Relaxed structures from a DFT study of the aqueous oxidation of the Si-Ge bond of Si(OSiH3)2(GeH3)-GeH3 (a cluster model of SiGe under its native oxide) by H2O2; 3 further explicit waters, multistep oxidation

They can include metastable forms and fragments. Learned potentials proposed many of the starting structures.

The reactants' complex (2 Ge, 20 H, 7 O and 3 Si atoms, singlet), relaxed in B3LYP-D4 in a continuum of water:
32
pbc="F F F"
Si -1.013 -1.055 2.314
O -0.352 -0.027 1.189
Si 1.115 0.63 0.779
Ge 1.802 2.133 2.517
O 0.857 1.453 -0.638
Si 0.568 2.992 -1.205
Ge 2.683 -1.119 0.31
O 0.18 -0.386 -2.655
O -0.948 0.414 -3.056
O -0.539 -2.759 -1.354
O -3.135 -2.271 -0.654
O -2.437 0.373 -0.862
H -2.477 -0.854 2.286
H -0.471 -0.732 3.654
H -0.676 -2.453 1.962
H 0.716 3.194 2.789
H 2.042 1.332 3.812
H 3.112 2.849 2.134
H -0.886 3.266 -1.177
H 1.281 3.958 -0.338
H 1.084 3.056 -2.588
H 2.475 -2.293 1.289
H 2.513 -1.64 -1.131
H 4.124 -0.597 0.474
H 0.641 0.203 -2.016
H -1.55 0.379 -2.249
H 0.034 -2.837 -0.576
H -0.271 -1.915 -1.783
H -3.703 -2.615 -1.359
H -2.801 -0.545 -0.795
H -2.216 -2.541 -0.906
H -1.755 0.406 -0.166

The products' complex (2 Ge, 20 H, 7 O and 3 Si atoms, singlet), relaxed in B3LYP-D4 in a continuum of water:
32
pbc="F F F"
Si 0.945 -1.187 2.59
O 1.11 -0.653 1.027
Si 0.681 -1.158 -0.485
Ge 2.528 -0.921 -1.954
O 0.221 -2.717 -0.311
Si -0.639 -4.009 -0.866
Ge -2.284 -0.052 -0.405
O 0.369 2.406 -1.583
O -0.564 -0.253 -1.023
O -1.74 3.704 -0.378
O -0.73 2.959 2.075
O 1.666 2.219 0.887
H -0.467 -1.546 2.856
H 1.365 -0.077 3.472
H 1.81 -2.37 2.81
H 2.096 -1.187 -3.409
H 3.629 -1.933 -1.579
H 3.118 0.499 -1.866
H -1.359 -3.644 -2.109
H 0.299 -5.123 -1.139
H -1.61 -4.416 0.176
H -2.929 -1.442 -0.495
H -2.173 0.456 1.038
H -2.898 0.967 -1.368
H 0.932 2.414 -0.773
H -1.023 3.259 -0.898
H 0.019 1.493 -1.59
H -2.545 3.212 -0.6
H -1.157 2.124 2.322
H -1.18 3.229 1.236
H 1.651 1.247 0.963
H 0.858 2.501 1.38

An intermediate (2 Ge, 20 H, 7 O and 3 Si atoms, singlet), relaxed in B3LYP-D4 in a continuum of water:
32
pbc="F F F"
Si 2.369 -2.845 -0.608
O 1.652 -1.421 -0.287
Si 0.336 -0.578 0.499
Ge 0.529 -1.758 2.585
O 1.202 0.899 0.437
Si 2.853 1.075 0.352
Ge -1.207 -1.167 -1.259
O -0.742 1.216 2.353
O -1.121 0.425 1.191
O -0.016 2.867 -1.135
O -4.018 1.368 -1.855
O -2.285 2.213 -0.115
H 3.456 -3.122 0.37
H 1.406 -3.977 -0.559
H 2.968 -2.8 -1.968
H -0.768 -1.822 3.426
H 0.97 -3.227 2.347
H 1.621 -1.15 3.503
H 3.544 0.193 1.319
H 3.117 2.489 0.716
H 3.369 0.84 -1.016
H -1.035 -0.21 -2.466
H -2.714 -1.153 -0.903
H -0.893 -2.587 -1.787
H 0.05 1.685 2.018
H -1.874 1.406 0.422
H 0.453 2.175 -0.613
H -1.476 2.57 -0.624
H -3.938 0.401 -1.922
H -4.934 1.526 -1.577
H 0.089 2.602 -2.062
H -2.964 1.866 -0.787
